Relaxed crystal structures

CsFeBr4 (Pnma), relaxed in r2SCAN+U+rVV10:
{"group": "Pnma", "cell": {"a": 12.099, "b": 7.424, "c": 9.793}, "sites": [["Cs", "4c", 0.1803, 0.25, 0.1783], ["Fe", "4c", 0.0727, 0.25, 0.6914], ["Br", "4c", 0.2345, 0.25, 0.5587], ["Br", "4c", 0.409, 0.25, 0.9361], ["Br", "8d", 0.0816, -0.0022, 0.8364]]}

FeBr2 (C2/m), relaxed in r2SCAN+U+rVV10:
{"group": "C2/m", "cell": {"a": 6.597, "b": 3.729, "c": 6.219, "beta": 90.12}, "sites": [["Fe", "2a", 0, 0, 0], ["Br", "4i", 0.3339, 0, 0.7597]]}

Fe3Br5F (P31m), relaxed in r2SCAN+U+rVV10:
{"group": "P31m", "cell": {"a": 6.345, "c": 6.294}, "sites": [["Fe", "3c", 0.3175, 0, 0], ["F", "1a", 0, 0, 0.1166], ["Br", "2b", "1/3", "2/3", 0.2411], ["Br", "3c", 0.6567, 0, 0.755]]}

FeBr2F (Immm), relaxed in r2SCAN+U+rVV10:
{"group": "Immm", "cell": {"a": 3.882, "b": 3.624, "c": 12.653}, "sites": [["Fe", "2a", 0, 0, 0], ["F", "2b", 0, 0.5, 0.5], ["Br", "4j", 0.5, 0, 0.3588]]}

Fe3Br5F2 (P2/m), relaxed in r2SCAN+U+rVV10:
{"group": "P2/m", "cell": {"a": 6.436, "b": 3.863, "c": 19.226, "beta": 93.56}, "sites": [["Fe", "1a", 0, 0, 0], ["Fe", "1d", 0.5, 0, 0], ["Fe", "2m", 0.973, 0, 0.339], ["Fe", "2n", 0.4734, 0.5, 0.3381], ["F", "1b", 0, 0.5, 0], ["F", "1e", 0.5, 0.5, 0], ["F", "2m", 0.7607, 0, 0.0574], ["Br", "2m", 0.2691, 0, 0.1025], ["Br", "2m", 0.6311, 0, 0.2606], ["Br", "2n", 0.1283, 0.5, 0.2616], ["Br", "2m", 0.3175, 0, 0.4159], ["Br", "2n", 0.816, 0.5, 0.4162]]}

Fe3Br5F2 (P2/m), relaxed in r2SCAN+U:
{"group": "P2/m", "cell": {"a": 6.511, "b": 3.879, "c": 19.95, "beta": 95.29}, "sites": [["Fe", "2m", 0.2648, 0, -0.0001], ["Fe", "2m", 0.4469, 0, 0.3368], ["Fe", "2n", 0.9467, 0.5, 0.3366], ["F", "2n", 0.2691, 0.5, 0], ["F", "2m", 0.5174, 0, 0.062], ["Br", "2m", 0.0261, 0, 0.0923], ["Br", "2m", 0.7533, 0, 0.262], ["Br", "2n", 0.2541, 0.5, 0.2621], ["Br", "2m", 0.1398, 0, 0.4112], ["Br", "2n", 0.6401, 0.5, 0.4114]]}

Fe3Br5F2 (C2/m), relaxed in r2SCAN+U+rVV10:
{"group": "C2/m", "cell": {"a": 38.529, "b": 3.854, "c": 6.437, "beta": 90.2}, "sites": [["Fe", "2a", 0, 0, 0], ["Fe", "2c", 0, 0, 0.5], ["Fe", "4i", 0.1693, 0, 0.2501], ["Fe", "4i", 0.3305, 0, 0.2496], ["Br", "4i", 0.0509, 0, 0.251], ["Br", "4i", 0.1307, 0, 0.9189], ["Br", "4i", 0.2081, 0, 0.5808], ["Br", "4i", 0.292, 0, 0.9188], ["Br", "4i", 0.3691, 0, 0.5791], ["F", "2b", 0, 0.5, 0], ["F", "2d", 0, 0.5, 0.5], ["F", "4i", 0.0286, 0, 0.7506]]}

FeNBr2 (C2), relaxed in r2SCAN+U+rVV10:
{"group": "C2", "cell": {"a": 12.329, "b": 3.705, "c": 9.442, "beta": 115.41}, "sites": [["Fe", "4c", 0.2189, 0, 0.3164], ["N", "4c", 0.0363, 0.0116, 0.0593], ["Br", "4c", 0.1041, 0.4876, 0.3984], ["Br", "4c", 0.2052, 0.017, 0.8019]]}

Fe4Br7F3 (P1), relaxed in r2SCAN+U+rVV10:
{"group": "P1", "cell": {"a": 3.836, "b": 6.767, "c": 12.946, "alpha": 82.86, "beta": 85.63, "gamma": 89.93}, "sites": [["Fe", "1a", 0, 0, 0], ["Fe", "1a", 0.0017, 0.5189, 0.0002], ["Fe", "1a", 0.4087, 0.2965, 0.4868], ["Fe", "1a", 0.9104, 0.7947, 0.4893], ["Br", "1a", 0.0368, 0.293, 0.8596], ["Br", "1a", 0.0401, 0.7955, 0.8475], ["Br", "1a", 0.4017, 0.6015, 0.6024], ["Br", "1a", 0.4214, 0.9845, 0.3756], ["Br", "1a", 0.8606, 0.1054, 0.6007], ["Br", "1a", 0.9562, 0.4899, 0.3741], ["Br", "1a", 0.9646, 0.2255, 0.1422], ["F", "1a", 0.4986, 0.993, 0.006], ["F", "1a", 0.5, 0.5231, 0.0062], ["F", "1a", 0.979, 0.7394, 0.085]]}
